Relaxed point defects in Sr7W4O19 (C2/m)

Each is one defect in a periodic cell, named by the atoms that it adds and removes. Nearby atoms may have rearranged, and its site needn't be the most stable one. Unless it was free, the lattice is the bulk crystal's, which may come from another functional.

One Sr vacancy (O57Sr20W12, charge -2), loosely relaxed in r2SCAN:
89
Lattice="-1.4903 0 10.3351 6.8641 -8.3953 0.0038 6.8641 8.3953 0.0038" pbc="T T T"
Sr 6.865 -2.806 0.003
O 6.883 0.004 0.008
Sr 6.865 2.805 0.003
Sr 2.74 -2.776 0.875
Sr 9.574 0 0.942
Sr 2.741 2.774 0.874
O 2.556 0 1.081
O 9.392 -2.82 1.186
O 9.392 2.816 1.186
O 4.972 -4.246 1.369
O 5.023 -1.402 1.368
O 11.854 -1.399 1.39
O 5.022 1.402 1.371
O 11.855 1.398 1.389
O 4.973 4.245 1.368
W 6.092 0 1.839
W 6.11 -5.62 1.856
W 6.11 5.619 1.856
O 7.602 -6.895 2.128
O 7.6 6.897 2.127
O 7.474 -4.199 2.239
O 7.56 -1.33 2.214
O 7.557 1.331 2.218
O 7.477 4.202 2.236
W 8.821 -2.816 2.946
W 2.037 0 2.86
W 8.822 2.816 2.947
Sr 5.244 -2.819 3.497
O 3.073 -1.355 3.536
O 3.075 1.352 3.538
Sr 5.243 2.82 3.495
O 2.976 -4.22 3.633
O 9.892 -1.468 3.606
Sr 12.098 0 3.573
O 9.891 1.466 3.607
O 2.975 4.219 3.634
O 5.732 -5.672 3.69
O 5.714 -0.002 3.671
O 5.733 5.669 3.69
O 0.784 0 4.266
O 7.587 -2.731 4.445
O 7.587 2.736 4.445
Sr 8.095 -0.003 4.655
Sr 8.096 -5.78 4.77
Sr 8.096 5.777 4.771
Sr 4.168 -0.002 5.64
Sr 4.124 -5.622 5.655
Sr 4.124 5.622 5.654
O 4.653 -2.836 5.9
O 11.352 0 5.903
O 4.654 2.835 5.899
O 6.526 -5.422 6.653
O 2.445 -1.445 6.748
O 6.565 -0.003 6.666
O 2.447 1.444 6.747
O 6.526 5.418 6.652
O 9.216 -4.237 6.768
O 9.16 -1.36 6.806
O 9.159 1.358 6.808
O 9.216 4.237 6.768
Sr 7.006 -2.81 6.859
Sr 7.007 2.811 6.86
W 3.428 -2.83 7.425
W 10.231 -0.001 7.403
W 3.43 2.831 7.424
O 4.657 -6.861 8.074
O 4.767 -1.364 8.111
O 4.77 1.365 8.106
O 4.66 6.861 8.071
O 4.692 -4.213 8.164
O 4.689 4.214 8.165
W 6.13 -5.63 8.427
W 6.13 5.629 8.427
W 6.15 -0.001 8.481
O 7.198 -4.233 9.044
O 0.337 -1.45 9.041
O 7.271 -1.364 9.031
Sr 2.391 -0.001 9.023
O 0.334 1.447 9.041
O 7.273 1.362 9.029
O 7.196 4.231 9.046
O 2.833 -2.746 9.178
O 9.79 -0.003 9.223
O 2.834 2.738 9.177
Sr 9.522 -2.781 9.446
Sr 9.521 2.783 9.445
O 5.291 -5.589 10.32
O 5.29 5.591 10.319
Sr 5.381 8.395 10.276

One W vacancy (O57Sr21W11, charge -6), loosely relaxed in r2SCAN:
89
Lattice="-1.4903 0 10.3351 6.8641 -8.3953 0.0038 6.8641 8.3953 0.0038" pbc="T T T"
Sr 0.043 -0.001 0.031
Sr 6.688 -2.651 0.134
Sr 6.689 2.649 0.136
Sr 2.776 -2.914 0.93
Sr 2.778 2.912 0.93
Sr 9.362 -0.001 1.027
O 9.425 -2.819 1.133
O 4.754 -1.721 1.126
O 4.756 1.719 1.127
O 9.423 2.819 1.133
O 2.439 0.004 1.218
O 4.951 -4.353 1.272
O 11.9 -1.383 1.312
O 11.896 1.385 1.311
O 4.951 4.353 1.27
W 6.101 -5.59 1.897
W 6.102 5.588 1.897
O 7.496 -4.277 2.201
O 7.492 4.272 2.201
O 7.49 -6.975 2.259
O 7.582 -1.478 2.303
O 7.584 1.473 2.304
O 7.498 6.966 2.256
W 8.84 -2.752 2.903
W 8.839 2.75 2.903
W 1.948 -0.001 2.975
Sr 5.341 -2.191 3.329
Sr 5.343 2.191 3.329
O 3.003 -4.196 3.513
Sr 12.112 0 3.476
O 3.005 4.197 3.515
O 9.938 -1.447 3.598
O 9.939 1.447 3.6
O 5.688 -5.678 3.691
O 2.96 -1.341 3.677
O 2.958 1.342 3.676
O 5.688 5.68 3.691
O 5.686 0 4.149
O 7.673 -2.898 4.481
O 0.678 -0.002 4.476
O 7.672 2.898 4.481
Sr 7.969 0 4.565
Sr 8.11 -5.535 4.672
Sr 8.11 5.536 4.672
Sr 4.144 -5.501 5.584
Sr 4.145 5.5 5.584
Sr 4.154 0 5.831
O 4.644 -2.892 5.896
O 11.543 -0.002 5.898
O 4.644 2.89 5.896
O 6.553 -5.644 6.649
O 6.553 5.641 6.649
O 9.199 -4.238 6.662
O 2.337 -1.488 6.735
O 9.266 -1.373 6.744
O 6.591 -0.002 6.734
O 9.265 1.371 6.744
O 2.336 1.486 6.735
O 9.2 4.237 6.662
Sr 6.998 -2.754 6.823
Sr 6.999 2.752 6.821
Sr 0.212 -0.002 6.896
W 3.398 -2.827 7.389
W 10.306 -0.001 7.383
W 3.398 2.826 7.388
O 4.753 -6.996 8.129
O 4.692 -4.345 8.052
O 4.72 -1.417 8.103
O 4.722 1.416 8.103
O 4.689 4.346 8.05
O 4.755 6.997 8.128
W 6.151 -5.585 8.481
W 6.15 5.583 8.48
W 6.189 0 8.574
O 7.224 -4.179 8.935
O 7.222 4.175 8.934
O 0.41 -1.451 9.003
O 7.311 -1.385 9.015
O 0.41 1.448 9.002
O 7.312 1.384 9.015
O 2.824 -3.051 9.102
O 9.717 -0.002 9.145
O 2.824 3.048 9.101
Sr 9.56 -2.709 9.456
Sr 9.56 2.708 9.456
Sr 2.864 -0.001 9.969
O 5.398 -5.627 10.322
O 5.414 -0.001 10.253
O 5.398 5.623 10.32

One W vacancy (O57Sr21W11, charge -5, atomic moments summing to 0.8 μB), loosely relaxed in r2SCAN:
89
Lattice="-1.4903 0 10.3351 6.8641 -8.3953 0.0038 6.8641 8.3953 0.0038" pbc="T T T"
Sr 0.004 -0.001 0.023
Sr 6.762 -2.629 0.113
Sr 6.761 2.628 0.116
Sr 2.709 -2.87 0.953
Sr 9.38 -0.001 1.025
Sr 2.715 2.867 0.952
O 9.437 -2.87 1.137
O 4.75 -1.583 1.093
O 4.754 1.58 1.094
O 9.437 2.872 1.137
O 2.435 0.003 1.188
O 4.994 -4.238 1.34
O 11.873 -1.43 1.312
O 11.87 1.434 1.31
O 4.99 4.241 1.338
W 6.094 -5.568 1.906
W 6.093 5.567 1.906
O 7.477 -6.975 2.238
O 7.535 -4.314 2.223
O 7.526 4.304 2.22
O 7.488 6.963 2.233
O 7.576 -1.513 2.273
O 7.581 1.505 2.274
W 8.851 -2.766 2.907
W 1.939 -0.001 2.948
W 8.851 2.764 2.907
Sr 5.353 -2.214 3.346
Sr 5.354 2.209 3.345
O 3.013 -4.197 3.541
Sr 12.105 0.001 3.478
O 3.016 4.2 3.544
O 9.936 -1.442 3.579
O 2.963 -1.347 3.629
O 2.96 1.348 3.628
O 9.938 1.444 3.582
O 5.693 -5.68 3.698
O 5.693 5.684 3.697
O 5.688 -0.002 4.122
O 7.673 -2.892 4.479
O 0.69 -0.004 4.461
O 7.673 2.892 4.479
Sr 7.973 -0.002 4.56
Sr 8.114 -5.542 4.68
Sr 8.115 5.544 4.681
Sr 4.138 -5.502 5.593
Sr 4.138 5.501 5.592
Sr 4.162 -0.001 5.817
O 4.628 -2.868 5.893
O 11.537 0 5.903
O 4.628 2.865 5.893
O 6.55 -5.642 6.656
O 9.196 -4.247 6.703
O 9.264 -1.376 6.749
O 6.603 -0.003 6.731
O 9.262 1.373 6.747
O 9.197 4.245 6.706
O 6.551 5.641 6.656
Sr 6.997 -2.753 6.824
O 2.339 -1.471 6.764
O 2.339 1.469 6.763
Sr 6.998 2.751 6.823
Sr 0.181 -0.002 6.883
W 3.404 -2.817 7.402
W 10.292 -0.001 7.39
W 3.403 2.817 7.4
O 4.686 4.335 8.048
O 4.75 -6.989 8.135
O 4.692 -4.329 8.053
O 4.74 -1.411 8.093
O 4.743 1.412 8.093
O 4.755 6.994 8.135
W 6.142 -5.586 8.482
W 6.141 5.585 8.481
W 6.204 0 8.571
O 7.224 -4.185 8.947
O 7.221 4.181 8.945
O 0.401 -1.452 9.018
O 7.315 -1.391 9.03
O 0.401 1.449 9.016
O 7.317 1.388 9.031
O 2.853 -2.978 9.145
O 2.854 2.975 9.143
O 9.719 -0.002 9.152
Sr 9.552 -2.754 9.457
Sr 9.551 2.753 9.458
Sr 2.781 0 9.715
O 5.395 -0.002 10.232
O 5.378 -5.597 10.326
O 5.374 5.593 10.323

One interstitial O atom (O58Sr21W12, charge -2), relaxed in r2SCAN:
91
Lattice="-1.4903 0 10.3351 6.8641 -8.3953 0.0038 6.8641 8.3953 0.0038" pbc="T T T"
Sr 2.767 -2.854 0.866
Sr 9.663 -0.008 0.922
Sr 2.723 2.765 0.901
O 5.061 -4.187 1.082
O 2.433 0.159 1.091
O 9.345 2.807 1.126
O 9.382 -2.595 1.158
O 11.939 -1.41 1.278
O 4.919 -1.279 1.284
O 5.066 1.445 1.349
O 4.888 4.27 1.33
O 11.771 1.477 1.414
W 6.079 -5.57 1.82
W 6.102 5.572 1.834
W 6.102 0.005 1.852
O 7.655 6.766 2.024
O 7.662 -4.329 2.064
O 7.656 1.178 2.223
O 7.351 4.042 2.247
O 7.335 -1.497 2.251
O 7.347 -7.032 2.395
W 8.821 -2.805 2.901
W 1.978 -0.039 2.895
W 8.835 2.79 2.905
O 2.954 -4.169 3.44
Sr 5.233 -2.721 3.449
O 3.134 -1.357 3.418
O 5.612 -5.117 3.502
Sr 5.221 2.822 3.48
O 3.046 4.272 3.546
O 9.804 -1.403 3.567
Sr 12.147 0.013 3.589
O 2.947 1.341 3.602
O 9.934 1.51 3.615
O 5.685 0.081 3.667
O 5.724 5.635 3.652
O 0.85 -0.456 4.32
O 7.609 -2.852 4.421
O 7.619 2.721 4.433
Sr 7.94 -5.586 4.691
Sr 8.116 0.062 4.679
Sr 8.156 5.582 4.691
O 6.123 -6.951 5.153
Sr 4.307 -5.585 5.618
Sr 4.127 0.059 5.632
Sr 4.093 5.586 5.62
O 4.635 -2.84 5.887
O 4.625 2.704 5.875
O 11.394 -0.453 5.98
O 6.553 0.078 6.641
O 2.437 -1.404 6.743
Sr 0.096 0.013 6.717
O 9.295 1.344 6.704
O 2.311 1.508 6.698
O 6.526 5.63 6.658
O 6.631 -5.115 6.802
Sr 7.021 2.826 6.828
O 9.2 4.271 6.764
O 9.296 -4.168 6.867
Sr 7.009 -2.722 6.86
O 9.106 -1.35 6.873
W 3.422 -2.806 7.409
W 10.266 -0.038 7.405
W 3.409 2.79 7.405
O 4.893 -7.032 7.91
O 4.902 -1.494 8.069
O 4.589 1.176 8.099
O 4.902 4.031 8.052
O 4.582 -4.326 8.243
O 4.585 6.757 8.266
W 6.167 -5.568 8.484
W 6.143 0.005 8.457
W 6.138 5.571 8.474
O 0.474 1.478 8.884
O 0.298 -1.411 9.034
O 7.327 -1.283 9.016
O 7.183 1.444 8.955
O 7.351 4.271 8.987
O 2.852 -2.598 9.149
O 7.185 -4.186 9.222
O 9.809 0.145 9.211
O 2.9 2.813 9.184
Sr 9.475 -2.842 9.447
Sr 2.579 -0.011 9.386
Sr 9.524 2.764 9.405
O 5.379 -5.821 10.319
Sr 5.381 -2.756 10.323
O 5.389 -0.023 10.328
Sr 5.376 2.786 10.32
O 5.364 5.365 10.316
Sr 5.375 8.39 10.322

One interstitial O atom (O58Sr21W12, charge -1, atomic moments summing to 0.8 μB), loosely relaxed in r2SCAN:
91
Lattice="-1.4903 0 10.3351 6.8641 -8.3953 0.0038 6.8641 8.3953 0.0038" pbc="T T T"
O 6.873 -5.812 0.005
Sr 2.757 -2.84 0.883
Sr 9.631 -0.019 0.887
Sr 2.724 2.764 0.882
O 2.422 0.14 1.109
O 9.347 2.835 1.119
O 5.069 -4.188 1.168
O 9.376 -2.621 1.158
O 11.941 -1.421 1.251
O 4.916 -1.29 1.303
O 5.067 1.428 1.329
O 4.889 4.262 1.316
O 11.768 1.479 1.412
W 6.089 -5.587 1.836
W 6.103 5.557 1.826
W 6.104 -0.004 1.855
O 7.676 -4.357 2.088
O 7.648 6.763 2.08
O 7.657 1.184 2.201
O 7.346 4.045 2.237
O 7.342 -1.502 2.26
O 7.331 -7.058 2.419
W 8.826 -2.817 2.907
W 1.977 -0.037 2.913
W 8.832 2.783 2.894
O 2.951 -4.177 3.457
Sr 5.24 -2.746 3.454
O 3.127 -1.345 3.461
Sr 12.09 -0.073 3.489
Sr 5.217 2.815 3.476
O 5.675 -5.185 3.575
O 9.813 -1.412 3.56
O 2.946 1.359 3.587
O 9.93 1.503 3.593
O 3.044 4.265 3.575
O 5.702 5.634 3.638
O 5.694 0.092 3.666
O 7.608 -2.872 4.42
O 0.841 -0.388 4.37
O 7.623 2.726 4.426
Sr 7.989 -5.572 4.675
Sr 8.127 0.061 4.68
Sr 8.129 5.598 4.67
O 5.886 -7.02 5.204
Sr 4.152 -5.466 5.602
Sr 4.136 0.069 5.629
Sr 4.117 5.618 5.632
O 4.623 -2.851 5.9
O 11.492 -0.362 5.937
O 4.632 2.707 5.878
O 6.555 0.075 6.637
O 9.319 1.379 6.716
O 2.293 1.529 6.668
O 6.538 5.643 6.654
O 6.624 -5.16 6.759
Sr 7.034 -2.724 6.848
O 2.448 -1.364 6.796
O 9.164 -1.306 6.787
Sr 0.162 -0.036 6.787
Sr 7.022 2.82 6.826
O 9.176 4.315 6.77
O 9.301 -4.16 6.854
W 3.419 -2.782 7.427
W 10.301 -0.006 7.398
W 3.41 2.791 7.392
O 4.92 -7.057 7.923
O 4.921 -1.518 8.076
O 4.577 1.162 8.09
O 4.898 4.045 8.051
O 4.571 -4.362 8.232
O 4.585 6.771 8.225
W 6.158 -5.566 8.464
W 6.148 -0.003 8.451
W 6.141 5.567 8.468
O 0.47 1.489 8.9
O 0.301 -1.404 9.022
O 7.357 -1.279 8.991
O 7.174 1.442 8.961
O 7.353 4.277 8.979
O 7.174 -4.181 9.176
O 2.874 -2.626 9.18
O 9.808 0.162 9.178
O 2.902 2.817 9.17
Sr 9.493 -2.855 9.438
Sr 2.602 -0.009 9.423
Sr 9.507 2.783 9.427
Sr 5.383 -2.77 10.333
O 5.396 -0.054 10.324
Sr -1.474 -0.006 10.316
Sr 5.374 2.779 10.313
O 5.376 5.395 10.312

One interstitial Sr atom (O57Sr22W12, charge +2), loosely relaxed in r2SCAN:
91
Lattice="-1.4903 0 10.3351 6.8641 -8.3953 0.0038 6.8641 8.3953 0.0038" pbc="T T T"
O 6.648 -5.553 0.025
Sr 6.918 2.838 0.02
Sr 6.974 -2.858 0.093
O 6.879 -0.148 0.058
Sr 13.614 -0.021 0.099
Sr 2.606 -2.915 1.032
Sr 9.542 0.057 0.974
O 2.503 0.172 1.119
O 4.963 1.328 1.187
O 9.292 2.81 1.197
O 9.281 -2.729 1.302
O 4.839 -4.248 1.437
O 5.039 -1.448 1.425
O 11.803 -1.428 1.376
O 11.758 1.396 1.439
O 4.915 4.224 1.484
Sr 2.492 3.129 1.596
W 5.969 -5.599 1.904
W 6.063 0.025 1.893
W 6.053 5.596 1.891
O 7.503 7.01 2.142
O 7.479 -6.857 2.232
O 7.364 1.479 2.241
O 7.353 -4.123 2.349
O 7.511 4.329 2.277
O 7.569 -1.156 2.385
W 1.962 0.032 2.877
W 8.786 2.8 2.974
W 8.768 -2.63 3.096
Sr 5.202 -2.828 3.514
O 2.996 -1.331 3.51
Sr 12.089 0.005 3.542
Sr 5.274 2.754 3.51
O 2.987 -4.257 3.606
O 2.967 1.421 3.558
O 9.791 1.405 3.572
O 5.635 -5.655 3.733
O 9.77 -4.068 3.678
O 9.896 -1.376 3.746
O 5.58 0.08 3.674
O 5.716 5.696 3.711
O 0.763 0.047 4.411
O 7.527 -2.636 4.532
O 7.576 2.84 4.477
Sr 8.001 -5.624 4.733
Sr 7.979 0.045 4.739
Sr 8.106 5.622 4.676
Sr 4.067 -5.713 5.599
Sr 4.09 -0.01 5.708
Sr 4.222 5.754 5.687
O 4.687 2.451 5.834
O 4.639 -2.888 5.868
O 11.5 0.058 6.026
O 2.47 4.089 6.505
O 6.523 -5.593 6.705
O 6.496 0.04 6.713
O 9.08 1.226 6.684
O 6.716 5.896 6.707
O 2.406 -1.523 6.805
Sr 0.24 -0.041 6.801
O 9.299 4.116 6.81
Sr 7.044 -2.853 6.904
O 9.244 -1.428 6.9
Sr 7.037 2.763 6.899
O 2.389 1.486 7.203
W 3.609 2.922 7.299
W 3.475 -2.901 7.354
W 10.197 0.019 7.448
O 5.045 4.26 7.586
O 4.322 -6.544 8.027
O 5.044 -3.943 8.137
O 4.692 -1.321 8.064
O 4.783 7.001 8.193
O 4.75 1.41 8.313
W 5.927 -5.606 8.46
W 6.129 -0.01 8.517
W 6.205 5.672 8.475
O -0.17 1.148 8.834
O 7.21 -1.451 9.002
O 7.208 4.217 9.032
O 7.282 1.3 9.092
O 3.283 3.46 9.056
O 2.968 -3.035 9.172
O 0.497 -1.497 9.168
O 9.764 0.044 9.235
O 7.352 -4.645 9.277
Sr 2.903 -0.75 9.526
Sr 9.397 2.831 9.528
Sr 9.459 -2.643 9.562
Sr 1.878 1.799 9.623
O 5.247 5.496 10.291

One interstitial W atom (O57Sr21W13, charge +6), loosely relaxed in r2SCAN:
91
Lattice="-1.4903 0 10.3351 6.8641 -8.3953 0.0038 6.8641 8.3953 0.0038" pbc="T T T"
O 6.849 0.027 0.047
O 6.933 -5.58 0.081
O 6.836 5.616 0.051
Sr 2.679 2.599 0.735
Sr 2.944 -2.774 0.763
Sr 9.597 0.124 0.78
O 9.426 -2.921 1.112
O 2.488 -0.029 1.185
O 9.39 2.755 1.178
O 4.978 -4.32 1.325
O 4.863 1.378 1.342
O 5.074 -1.421 1.373
O 11.899 1.273 1.351
O 5.035 4.167 1.449
O 11.741 -1.572 1.455
W 6.044 -5.721 1.823
W 6.007 0.091 1.804
W 6.608 5.641 1.824
O 7.659 -1.268 2.208
O 7.42 1.458 2.208
O 7.671 -6.772 2.268
W 10.802 -2.979 2.275
O 7.734 4.377 2.316
O 7.406 7.142 2.265
O 7.325 -4.019 2.355
W 8.937 2.645 2.946
W 2.075 0.106 2.974
W 8.235 -2.692 3.105
O 9.76 -4.106 3.443
Sr 4.97 -2.857 3.498
O 9.921 -1.664 3.488
O 2.948 -1.393 3.541
O 9.914 1.246 3.509
O 5.549 5.494 3.547
O 3.076 -4.399 3.645
O 5.758 -0.031 3.643
Sr 12.151 0.041 3.593
Sr 5.365 2.631 3.613
O 5.718 -5.672 3.652
O 3.166 1.357 3.652
O 0.806 0.096 4.417
O 7.7 2.74 4.443
O 7.407 -2.545 4.641
Sr 8.116 -5.729 4.761
Sr 8.123 0.09 4.835
Sr 8.285 5.488 4.808
Sr 4.164 -5.636 5.701
Sr 4.178 -0.061 5.692
Sr 4.171 5.565 5.771
O 4.572 -2.813 5.899
O 11.49 -0.001 5.939
O 4.645 2.835 5.936
O 6.625 5.552 6.596
O 6.558 -5.641 6.657
O 6.566 0.007 6.683
O 9.214 -4.261 6.764
O 2.345 -1.469 6.8
O 9.24 -1.386 6.806
Sr 0.168 -0.017 6.83
O 9.215 1.337 6.82
O 2.377 1.404 6.791
O 9.227 4.194 6.846
Sr 7.025 2.765 6.871
Sr 6.863 -2.807 6.981
W 3.405 -2.819 7.427
W 10.273 -0.006 7.443
W 3.402 2.773 7.41
O 4.778 -4.23 8.108
O 4.741 -1.354 8.101
O 4.74 1.343 8.133
O 4.735 4.306 8.116
O 4.802 6.932 8.088
O 4.69 -6.909 8.175
W 6.157 -5.611 8.441
W 6.196 5.582 8.358
W 6.153 -0.002 8.468
O 7.264 -4.267 9.019
O 0.387 -1.47 9.031
O 0.376 1.388 8.981
O 7.264 1.359 9.024
Sr 9.494 -2.809 9.11
O 7.221 -1.375 9.069
O 7.215 4.224 9.056
O 2.931 -2.81 9.213
O 9.795 -0.105 9.22
O 2.921 2.83 9.187
Sr 2.664 -0.018 9.273
Sr 9.514 2.818 9.326
Sr -1.438 0.042 10.209
Sr 5.4 2.736 10.233
Sr 5.296 -2.826 10.253

One interstitial W atom (O57Sr21W13, charge +5, atomic moments summing to 0.9 μB), loosely relaxed in r2SCAN:
91
Lattice="-1.4903 0 10.3351 6.8641 -8.3953 0.0038 6.8641 8.3953 0.0038" pbc="T T T"
O 6.867 0.009 0.048
O 6.817 5.587 0.018
O 6.922 -5.581 0.071
Sr 2.921 -2.782 0.791
Sr 9.592 0.123 0.793
Sr 2.701 2.664 0.775
O 9.465 -2.905 1.127
O 2.483 -0.038 1.168
O 9.37 2.763 1.174
O 4.962 -4.317 1.316
O 4.864 1.333 1.335
O 11.882 1.295 1.347
O 11.753 -1.487 1.407
O 5.1 -1.448 1.374
O 5.028 4.153 1.5
W 6.039 -5.707 1.819
W 6.03 0.069 1.815
W 6.526 5.615 1.796
O 7.7 -1.265 2.232
O 7.411 1.454 2.209
O 7.393 7.113 2.246
O 7.652 -6.792 2.262
O 7.337 -4.052 2.291
O 7.713 4.381 2.303
W 10.849 -2.858 2.372
W 8.92 2.673 2.95
W 8.323 -2.759 3.029
W 2.056 0.075 2.953
O 9.796 -4.13 3.5
Sr 5.018 -2.859 3.504
O 2.951 -1.414 3.514
O 9.903 1.275 3.511
O 3.073 -4.382 3.648
O 9.96 -1.593 3.581
Sr 12.161 0.054 3.592
O 3.151 1.326 3.639
Sr 5.324 2.644 3.592
O 5.58 5.555 3.635
O 5.72 -5.653 3.651
O 5.758 -0.06 3.651
O 0.807 0.067 4.42
O 7.675 2.754 4.432
O 7.471 -2.654 4.59
Sr 8.134 -5.719 4.752
Sr 8.131 0.038 4.795
Sr 8.234 5.509 4.772
Sr 4.164 -5.633 5.696
Sr 4.17 -0.056 5.688
Sr 4.151 5.559 5.781
O 4.583 -2.801 5.901
O 11.498 0.022 5.947
O 4.634 2.812 5.94
O 6.619 5.564 6.605
O 6.561 -5.651 6.657
O 6.565 0.003 6.673
O 9.204 -4.271 6.782
O 2.341 -1.469 6.786
O 9.236 -1.385 6.812
Sr 0.169 -0.017 6.835
O 9.212 1.337 6.801
O 2.374 1.397 6.806
O 9.224 4.199 6.826
Sr 6.892 -2.812 6.948
Sr 7.024 2.758 6.854
W 3.4 -2.817 7.418
W 10.27 -0.002 7.438
W 3.399 2.771 7.421
O 4.772 -4.23 8.1
O 4.729 -1.345 8.101
O 4.742 1.346 8.143
O 4.728 4.302 8.102
O 4.794 6.94 8.093
O 4.687 -6.904 8.175
W 6.156 -5.613 8.445
W 6.19 5.58 8.367
W 6.15 -0.006 8.462
O 7.258 -4.259 9.014
O 0.383 -1.471 9.034
O 7.224 -1.379 9.05
O 0.379 1.396 8.992
O 7.262 1.356 9.016
O 7.216 4.215 9.04
O 2.917 -2.812 9.203
Sr 9.485 -2.802 9.167
O 9.782 -0.076 9.212
O 2.921 2.828 9.202
Sr 2.654 -0.013 9.306
Sr 9.509 2.816 9.329
Sr 5.418 -8.355 10.231
Sr 5.301 -2.82 10.238
Sr 5.395 2.737 10.251

O in place of one Sr atom (O58Sr20W12, charge -2), loosely relaxed in r2SCAN:
90
Lattice="-1.4903 0 10.3351 6.8641 -8.3953 0.0038 6.8641 8.3953 0.0038" pbc="T T T"
Sr 6.865 -2.806 0.024
O 6.811 5.621 0.014
Sr 2.73 -2.777 0.882
Sr 9.583 0.019 0.949
Sr 2.808 2.82 0.941
O 2.592 -0.161 1.109
O 9.377 -2.896 1.179
O 9.384 2.799 1.177
O 11.886 1.37 1.32
O 4.994 4.201 1.332
O 4.901 -4.282 1.439
O 5.066 -1.442 1.371
O 11.816 -1.446 1.402
O 4.995 1.372 1.39
W 6.112 -5.621 1.821
W 6.1 -0.007 1.832
W 6.102 5.592 1.862
O 7.644 -6.904 2.031
O 7.619 -1.295 2.158
O 7.532 1.347 2.201
O 7.539 6.893 2.197
O 7.409 -4.173 2.282
O 7.486 4.195 2.251
W 8.816 -2.826 2.945
W 2.042 0.002 2.855
W 8.821 2.796 2.936
Sr 5.236 -2.849 3.492
O 3.088 1.352 3.497
Sr 5.268 2.806 3.51
O 9.913 -1.502 3.6
O 3.054 -1.367 3.568
Sr 12.111 -0.012 3.556
O 9.888 1.421 3.553
O 2.938 4.184 3.619
O 5.748 -5.784 3.657
O 2.976 -4.256 3.659
O 5.741 -0.04 3.664
O 5.703 5.592 3.693
O 0.78 0.029 4.267
O 7.582 -2.667 4.428
O 7.607 2.689 4.451
Sr 8.113 -0.03 4.655
Sr 8.068 5.767 4.74
Sr 8.076 -5.833 4.81
Sr 4.115 -5.692 5.604
Sr 4.202 -0.137 5.609
Sr 4.132 5.573 5.652
O 4.634 -2.737 5.898
O 11.363 0.027 5.896
O 4.726 3.005 5.89
O 6.401 -5.284 6.548
O 2.645 1.4 6.619
O 6.594 -0.104 6.663
O 6.543 5.374 6.66
O 9.197 -4.303 6.751
Sr 7.019 -2.826 6.83
O 2.359 -1.517 6.751
O 9.203 -1.41 6.816
O 9.16 1.312 6.807
O 9.305 4.154 6.833
Sr 7.039 2.782 6.862
W 3.428 -2.823 7.42
W 10.248 -0.031 7.402
W 3.486 2.817 7.387
O 0.496 1.325 8.036
O 4.978 1.514 8.031
O 4.619 -6.801 8.12
O 4.861 -4.078 8.148
O 4.624 -1.209 8.103
O 4.741 6.928 8.06
O 4.597 4.312 8.213
W 6.103 -5.578 8.378
W 6.138 5.617 8.425
W 6.16 -0.005 8.471
O 7.336 -4.371 9.018
O 0.378 -1.498 9.045
O 7.18 -1.454 9.022
Sr 2.424 -0.029 9.048
O 7.159 4.178 9.036
O 7.357 1.27 9.056
O 2.885 2.575 9.129
O 2.873 -2.82 9.194
O 9.787 -0.088 9.218
Sr 9.504 -2.774 9.427
O 0.185 1.391 9.479
Sr 9.506 2.8 9.453
O 5.231 -5.423 10.298
Sr 12.141 -0.097 10.324
O 5.348 0.053 10.306
Sr 5.36 2.789 10.326

O in place of one Sr atom (O58Sr20W12, charge -4), loosely relaxed in r2SCAN:
90
Lattice="-1.4903 0 10.3351 6.8641 -8.3953 0.0038 6.8641 8.3953 0.0038" pbc="T T T"
Sr 6.854 -8.372 0.003
O 6.813 -5.569 0.039
Sr 6.855 -2.78 0.026
O 6.69 5.454 0.057
Sr 2.748 -2.76 0.896
Sr 2.794 2.715 0.888
Sr 9.594 -0.02 0.968
O 9.368 -2.853 1.19
O 2.588 0.147 1.154
O 9.358 2.964 1.186
O 4.968 -4.205 1.343
O 5.016 -1.375 1.427
O 11.839 -1.358 1.359
O 11.814 1.449 1.39
O 5.078 1.475 1.421
O 4.86 4.28 1.484
W 6.106 0.034 1.827
W 6.081 5.629 1.83
W 6.098 -5.592 1.867
O 7.634 1.305 2.111
O 7.592 6.954 2.135
O 7.552 -6.858 2.194
O 7.572 -1.319 2.185
O 7.421 -4.144 2.298
O 7.371 4.162 2.341
W 8.805 -2.793 2.945
W 2.043 0.004 2.893
W 8.8 2.852 2.961
Sr 5.245 -2.811 3.52
Sr 5.267 2.913 3.531
O 9.891 -1.431 3.559
O 3.077 -1.342 3.551
Sr 12.121 0.003 3.556
O 3.072 1.387 3.568
O 9.911 1.497 3.561
O 5.695 -5.617 3.702
O 2.924 -4.19 3.671
O 9.799 -4.145 3.691
O 5.783 0.04 3.671
O 5.709 5.79 3.697
O 0.784 0.075 4.313
O 7.593 2.579 4.441
O 7.594 -2.636 4.462
Sr 8.138 0.025 4.665
Sr 8.096 -5.777 4.804
Sr 7.967 5.989 5.009
Sr 4.122 -5.607 5.633
Sr 4.266 0.249 5.601
Sr 4.096 5.637 5.624
O 4.828 -3.12 5.908
O 11.352 0.032 5.885
O 4.621 2.741 5.897
O 6.292 5.015 6.434
O 2.856 -1.378 6.569
O 6.522 -5.413 6.683
O 2.363 -4.056 6.704
O 6.633 0.052 6.693
O 2.409 1.507 6.748
O 9.232 -4.192 6.814
O 9.184 -1.308 6.803
Sr 7.095 -2.761 6.877
O 9.211 1.419 6.867
Sr 6.997 2.798 6.877
O 0.397 -1.344 7.187
W 3.565 -2.844 7.362
W 10.272 0.034 7.42
W 3.454 2.874 7.476
O 4.737 -6.945 8.098
O 5.075 -1.594 8.063
O 4.73 1.247 8.098
O 4.645 6.796 8.082
O 4.569 -4.361 8.247
O 4.712 4.144 8.183
W 6.326 5.835 8.189
W 6.121 -5.601 8.446
W 6.172 -0.013 8.507
Sr 2.05 -0.129 8.682
O 7.276 4.354 8.901
O 7.157 -4.172 9.023
O 2.892 -2.582 9.073
O 7.396 -1.273 9.113
O 7.24 1.403 9.091
O 0.314 1.495 9.116
O 9.822 0.025 9.234
O 2.823 2.73 9.214
Sr 9.58 -2.784 9.459
Sr 9.468 2.794 9.465
O 0.21 -1.483 9.55
O 5.329 -0.07 10.304
Sr 5.422 2.885 10.316
